Relaxed structures from a DFT study of Fe(CO)5 adsorbed on α-cristobalite SiO2(101) with 4.9 single silanols per nm²

They can include metastable forms and reference structures, such as a clean host or a free molecule. Learned potentials proposed many of the starting structures, and made any amorphous part.

A slab (C5FeH16O69Si32), relaxed in r2SCAN+rVV10 with the first 40 atoms held:
123
Lattice="12.8567 0 0 -2.0524 12.6918 0 0 0 29" pbc="T T F"
H 7.08 2.814 5
H 3.353 5.987 5
H -0.375 9.16 5
H 8.755 12.333 5
H 1.73 0.184 5.474
H 10.859 3.357 5.474
H 7.132 6.53 5.474
H 3.405 9.703 5.474
O 5.86 1.102 6.332
O 2.133 4.275 6.332
O 11.262 7.448 6.332
O 7.535 10.621 6.332
Si 6.589 2.542 6.355
Si 2.862 5.715 6.355
Si -0.866 8.888 6.355
Si 8.264 12.061 6.355
Si 2.254 0.294 6.843
O 9.267 0.518 6.773
Si 11.383 3.467 6.843
O 5.539 3.691 6.773
Si 7.656 6.64 6.843
O 1.812 6.864 6.773
Si 3.929 9.813 6.843
O 10.941 10.037 6.773
O 0 2.816 6.898
O 9.129 5.989 6.898
O 5.402 9.162 6.898
O 1.675 12.335 6.898
Si 5.232 0.017 7.345
O 2.383 1.84 7.29
Si 1.505 3.19 7.345
O 11.512 5.013 7.29
Si 10.634 6.363 7.345
O 7.785 8.186 7.29
Si 6.907 9.536 7.345
O 4.058 11.358 7.29
O 7.806 2.577 7.414
O 4.078 5.75 7.414
O 0.351 8.923 7.414
O 9.48 12.096 7.414
Si 9.106 1.72 7.852
O 10.408 2.675 7.865
Si 5.379 4.894 7.852
O 6.681 5.848 7.863
Si 1.651 8.065 7.851
O 2.952 9.021 7.863
Si 10.779 11.237 7.853
O -0.776 12.193 7.863
O 5.239 0.65 8.832
O 1.514 3.819 8.831
O 10.646 7.005 8.823
O 6.94 10.187 8.817
O 1.465 7.478 9.344
O 10.585 10.652 9.345
O 8.912 1.152 9.352
O 5.194 4.332 9.355
O 5.474 8.512 10.206
Si 6.257 9.93 10.248
Si 4.571 0.421 10.281
O 0.063 2.166 10.274
Si 0.847 3.584 10.278
O 9.228 5.324 10.258
Si 9.985 6.757 10.269
O 1.712 11.709 10.268
O 3.586 1.651 10.631
O -0.165 4.797 10.614
O 8.945 7.945 10.608
O 5.225 11.128 10.572
Si 9.383 1.344 10.89
Si 5.674 4.551 10.888
Si 1.942 7.701 10.877
Si 11.057 10.85 10.883
O 10.853 0.734 11.135
O 7.139 3.93 11.135
O 3.416 7.095 11.129
O -0.329 10.237 11.125
O 2.064 9.271 11.228
O 9.495 2.901 11.302
O 5.8 6.116 11.267
O -1.683 12.416 11.256
O 5.739 0.412 11.404
Si 12.4 1.102 11.39
O 2.008 3.61 11.404
Si 8.685 4.295 11.394
O 11.154 6.804 11.385
Si 4.959 7.489 11.36
O 7.408 9.952 11.384
Si 1.21 10.634 11.381
Si 8.723 9.082 11.747
Si 5.009 12.235 11.734
O 8.329 0.543 11.822
Si 3.349 2.784 11.767
O 4.614 3.787 11.838
Si -0.387 5.935 11.75
O 0.893 6.921 11.829
O 10.008 10.056 11.822
O 5.181 8.213 12.808
O -0.251 1.751 12.872
O 8.895 4.978 12.859
O 1.413 11.261 12.866
H 0.645 1.697 13.229
O 3.01 2.117 13.211
H 9.792 4.931 13.218
O -0.75 5.251 13.179
H 6.081 8.161 13.16
O 8.355 8.372 13.167
H 4.958 10.549 13.206
H 2.313 11.247 13.213
O 4.715 11.482 13.151
H -0.354 4.405 13.408
H 8.747 7.512 13.351
H 3.642 1.498 13.586
O 8.562 11.835 13.924
O 6.532 1.979 14.185
C 7.907 12.532 14.55
C 7.467 1.58 14.716
O 10.524 3.237 14.827
C 9.889 2.324 15.088
Fe 8.902 0.899 15.526
C 5.888 12.152 15.991
O 5.283 11.233 16.29
C 9.234 1.222 17.252
O 9.445 1.429 18.357

A slab (C5FeH16O69Si32), relaxed in r2SCAN+rVV10 with the first 40 atoms held:
123
Lattice="12.8567 0 0 -2.0524 12.6918 0 0 0 29" pbc="T T F"
H 7.08 2.814 5
H 3.353 5.987 5
H -0.375 9.16 5
H 8.755 12.333 5
H 1.73 0.184 5.474
H 10.859 3.357 5.474
H 7.132 6.53 5.474
H 3.405 9.703 5.474
O 5.86 1.102 6.332
O 2.133 4.275 6.332
O 11.262 7.448 6.332
O 7.535 10.621 6.332
Si 6.589 2.542 6.355
Si 2.862 5.715 6.355
Si -0.866 8.888 6.355
Si 8.264 12.061 6.355
Si 2.254 0.294 6.843
O 9.267 0.518 6.773
Si 11.383 3.467 6.843
O 5.539 3.691 6.773
Si 7.656 6.64 6.843
O 1.812 6.864 6.773
Si 3.929 9.813 6.843
O 10.941 10.037 6.773
O 0 2.816 6.898
O 9.129 5.989 6.898
O 5.402 9.162 6.898
O 1.675 12.335 6.898
Si 5.232 0.017 7.345
O 2.383 1.84 7.29
Si 1.505 3.19 7.345
O 11.512 5.013 7.29
Si 10.634 6.363 7.345
O 7.785 8.186 7.29
Si 6.907 9.536 7.345
O 4.058 11.358 7.29
O 7.806 2.577 7.414
O 4.078 5.75 7.414
O 0.351 8.923 7.414
O 9.48 12.096 7.414
Si 9.105 1.718 7.854
O 10.407 2.674 7.864
Si 5.377 4.892 7.852
O 6.68 5.846 7.864
Si 1.653 8.064 7.851
O 2.951 9.024 7.863
Si 10.78 11.238 7.855
O -0.775 12.194 7.863
O 5.25 0.668 8.82
O 1.525 3.832 8.823
O 10.636 6.993 8.835
O 6.921 10.199 8.81
O 5.171 4.321 9.349
O 1.479 7.472 9.344
O 8.913 1.143 9.352
O 10.604 10.671 9.36
O 0.026 2.209 10.243
O 5.46 8.54 10.225
Si 6.233 9.963 10.242
O 1.689 11.748 10.236
Si 4.559 0.454 10.256
Si 0.835 3.612 10.258
O 9.179 5.368 10.293
Si 9.974 6.778 10.29
O 3.563 1.681 10.577
O -0.162 4.842 10.574
O 8.973 8.003 10.626
O 5.206 11.168 10.564
Si 9.366 1.363 10.894
Si 5.643 4.547 10.883
Si 1.941 7.729 10.877
Si 11.055 10.906 10.901
O 7.103 3.915 11.124
O 10.839 0.762 11.159
O 5.776 6.116 11.236
O 3.409 7.136 11.175
O 2.045 9.31 11.178
O -0.336 10.3 11.194
O 9.478 2.93 11.26
O -1.689 12.478 11.252
O 5.712 0.454 11.393
Si 12.383 1.159 11.381
O 1.984 3.63 11.398
Si 8.642 4.304 11.401
O 11.14 6.794 11.417
Si 4.965 7.503 11.379
O 7.4 10.01 11.358
Si 1.22 10.68 11.366
Si 3.317 2.782 11.742
Si -0.377 5.945 11.744
Si 8.71 9.147 11.745
Si 4.98 12.273 11.73
O 8.306 0.572 11.831
O 4.577 3.79 11.839
O 0.873 6.97 11.828
O 9.994 10.128 11.845
O -0.237 1.848 12.841
O 5.243 8.191 12.827
O 1.504 11.319 12.84
O 8.797 4.94 12.885
H 6.163 8.161 13.133
H 2.431 11.297 13.122
O 4.618 11.522 13.131
H 0.662 1.777 13.192
O 2.972 2.043 13.152
H -0.362 4.277 13.239
H 9.687 5.032 13.246
O -0.638 5.198 13.167
O 8.289 8.491 13.171
H 3.409 1.207 13.343
H 4.984 10.642 13.28
H 8.83 7.793 13.555
O 2.409 8.662 14.134
O -1.149 10.993 14.383
O 10.326 7.084 14.631
C 1.398 8.613 14.666
C -0.745 10.024 14.825
C 11.27 7.648 14.972
Fe -0.148 8.493 15.56
C 0.422 6.934 16.236
O 0.78 5.936 16.654
C -0.2 9.236 17.184
O -0.24 9.709 18.224

A slab (C5FeH16O69Si32), relaxed in r2SCAN+rVV10 with the first 40 atoms held:
123
Lattice="12.8567 0 0 -2.0524 12.6918 0 0 0 29" pbc="T T F"
H 7.08 2.814 5
H 3.353 5.987 5
H -0.375 9.16 5
H 8.755 12.333 5
H 1.73 0.184 5.474
H 10.859 3.357 5.474
H 7.132 6.53 5.474
H 3.405 9.703 5.474
O 5.86 1.102 6.332
O 2.133 4.275 6.332
O 11.262 7.448 6.332
O 7.535 10.621 6.332
Si 6.589 2.542 6.355
Si 2.862 5.715 6.355
Si -0.866 8.888 6.355
Si 8.264 12.061 6.355
Si 2.254 0.294 6.843
O 9.267 0.518 6.773
Si 11.383 3.467 6.843
O 5.539 3.691 6.773
Si 7.656 6.64 6.843
O 1.812 6.864 6.773
Si 3.929 9.813 6.843
O 10.941 10.037 6.773
O 0 2.816 6.898
O 9.129 5.989 6.898
O 5.402 9.162 6.898
O 1.675 12.335 6.898
Si 5.232 0.017 7.345
O 2.383 1.84 7.29
Si 1.505 3.19 7.345
O 11.512 5.013 7.29
Si 10.634 6.363 7.345
O 7.785 8.186 7.29
Si 6.907 9.536 7.345
O 4.058 11.358 7.29
O 7.806 2.577 7.414
O 4.078 5.75 7.414
O 0.351 8.923 7.414
O 9.48 12.096 7.414
Si 9.106 1.719 7.852
O 10.407 2.675 7.864
Si 5.377 4.891 7.852
O 6.679 5.848 7.863
Si 1.651 8.066 7.851
O 2.953 9.021 7.864
Si 10.781 11.239 7.854
O -0.774 12.194 7.863
O 5.239 0.657 8.824
O 1.534 3.838 8.819
O 10.649 7 8.828
O 6.914 10.169 8.829
O 8.92 1.141 9.349
O 5.186 4.307 9.346
O 1.46 7.495 9.35
O 10.595 10.676 9.358
O 0.072 2.164 10.215
O 9.166 5.363 10.249
Si 4.575 0.418 10.27
Si 0.851 3.585 10.251
Si 9.973 6.767 10.271
O 5.458 8.524 10.272
Si 6.246 9.94 10.276
O 1.76 11.68 10.267
O 3.542 1.613 10.606
O -0.183 4.782 10.574
O 8.98 7.993 10.61
O 5.238 11.156 10.613
Si 9.393 1.365 10.882
Si 5.655 4.514 10.883
Si 1.926 7.692 10.887
Si 11.066 10.889 10.896
O 10.865 0.758 11.138
O 7.126 3.905 11.134
O 3.396 7.085 11.141
O -0.322 10.276 11.146
O 9.515 2.935 11.239
O 5.772 6.083 11.248
O 2.037 9.251 11.292
O -1.668 12.455 11.275
O 5.746 0.466 11.384
Si 12.411 1.142 11.369
O 2.002 3.614 11.386
Si 8.667 4.302 11.376
O 11.133 6.76 11.401
Si 4.944 7.459 11.389
O 7.41 9.963 11.4
Si 1.224 10.642 11.399
Si 3.321 2.747 11.748
Si -0.399 5.894 11.732
Si 5.011 12.292 11.75
O 8.34 0.589 11.832
O 4.604 3.724 11.823
O 0.87 6.892 11.817
Si 8.74 9.115 11.756
O 10.005 10.117 11.839
O -0.22 1.863 12.817
O 8.884 4.959 12.85
O 5.156 8.106 12.869
O 1.444 11.312 12.869
H 0.681 1.811 13.167
O 2.954 2.039 13.168
H -0.429 4.227 13.229
H 9.782 4.907 13.203
O -0.698 5.151 13.153
H 6.062 8.079 13.207
O 8.385 8.41 13.18
H 2.349 11.282 13.211
O 4.644 11.609 13.178
H 3.365 1.191 13.366
H 8.883 7.627 13.433
H 5.042 10.767 13.417
O 3.188 5.511 13.943
O -0.789 8.489 14.107
C 2.542 6.228 14.557
C 0.11 8.05 14.664
O 3.191 9.621 14.87
C 2.532 8.719 15.106
Fe 1.499 7.318 15.513
C 0.481 5.914 15.964
O -0.158 5.018 16.262
C 1.808 7.626 17.245
O 2.006 7.823 18.355

A slab (C5FeH16O69Si32), relaxed in r2SCAN+rVV10 with the first 40 atoms held:
123
Lattice="12.8567 0 0 -2.0524 12.6918 0 0 0 29" pbc="T T F"
H 7.08 2.814 5
H 3.353 5.987 5
H -0.375 9.16 5
H 8.755 12.333 5
H 1.73 0.184 5.474
H 10.859 3.357 5.474
H 7.132 6.53 5.474
H 3.405 9.703 5.474
O 5.86 1.102 6.332
O 2.133 4.275 6.332
O 11.262 7.448 6.332
O 7.535 10.621 6.332
Si 6.589 2.542 6.355
Si 2.862 5.715 6.355
Si -0.866 8.888 6.355
Si 8.264 12.061 6.355
Si 2.254 0.294 6.843
O 9.267 0.518 6.773
Si 11.383 3.467 6.843
O 5.539 3.691 6.773
Si 7.656 6.64 6.843
O 1.812 6.864 6.773
Si 3.929 9.813 6.843
O 10.941 10.037 6.773
O 0 2.816 6.898
O 9.129 5.989 6.898
O 5.402 9.162 6.898
O 1.675 12.335 6.898
Si 5.232 0.017 7.345
O 2.383 1.84 7.29
Si 1.505 3.19 7.345
O 11.512 5.013 7.29
Si 10.634 6.363 7.345
O 7.785 8.186 7.29
Si 6.907 9.536 7.345
O 4.058 11.358 7.29
O 7.806 2.577 7.414
O 4.078 5.75 7.414
O 0.351 8.923 7.414
O 9.48 12.096 7.414
Si 9.106 1.719 7.856
O 10.407 2.675 7.863
Si 5.377 4.891 7.854
O 6.679 5.847 7.863
Si 1.649 8.065 7.852
O 2.953 9.018 7.864
Si 10.782 11.236 7.851
O -0.777 12.197 7.863
O 5.247 0.679 8.811
O 1.521 3.837 8.822
O 10.659 7.005 8.822
O 6.91 10.164 8.836
O 1.439 7.492 9.347
O 10.61 10.641 9.343
O 8.927 1.156 9.363
O 5.185 4.317 9.353
Si 4.561 0.441 10.244
O 0.018 2.224 10.246
O 9.165 5.372 10.236
O 1.736 11.709 10.224
Si 0.834 3.622 10.26
Si 9.968 6.78 10.255
O 5.453 8.538 10.294
Si 6.25 9.947 10.292
O 3.534 1.645 10.567
O -0.162 4.849 10.584
O 8.964 8.005 10.568
O 5.253 11.173 10.631
Si 9.381 1.386 10.904
Si 5.641 4.534 10.893
Si 1.916 7.716 10.879
Si 11.073 10.895 10.875
O 3.376 7.079 11.111
O 10.845 0.776 11.192
O 7.115 3.934 11.154
O 2.054 9.284 11.234
O -0.314 10.304 11.172
O -1.684 12.474 11.18
O 9.496 2.956 11.263
O 5.754 6.1 11.264
O 5.728 0.486 11.359
Si 12.401 1.153 11.372
O 1.989 3.624 11.395
Si 8.659 4.33 11.379
O 11.114 6.8 11.397
Si 4.912 7.472 11.399
O 7.417 9.957 11.419
Si 1.242 10.67 11.377
Si 3.31 2.75 11.732
Si -0.409 5.954 11.745
Si 8.756 9.105 11.741
Si 4.987 12.317 11.75
O 4.584 3.742 11.831
O 0.852 6.961 11.839
O 10.008 10.127 11.824
O 8.321 0.609 11.85
O -0.179 1.784 12.85
O 8.891 5.032 12.834
O 1.522 11.356 12.827
O 5.051 8.107 12.884
H 0.747 1.764 13.135
O 2.951 2.002 13.135
H 2.442 11.326 13.131
H 9.787 4.961 13.19
O -0.758 5.223 13.157
H 8.753 7.419 13.216
O 8.503 8.349 13.161
O 4.565 11.661 13.175
H 3.318 1.123 13.285
H 5.935 8.201 13.255
H -0.311 4.396 13.363
H 5.104 10.96 13.557
O -1.285 11.802 14.104
O 10.09 1.335 14.617
O 6.559 10.189 14.637
C 10.571 11.668 14.64
C 10.494 0.332 14.976
C 7.545 10.684 14.966
Fe 9.044 11.425 15.541
C 9.622 9.777 15.945
O 9.986 8.724 16.185
C 9.076 11.951 17.249
O 9.089 12.281 18.343
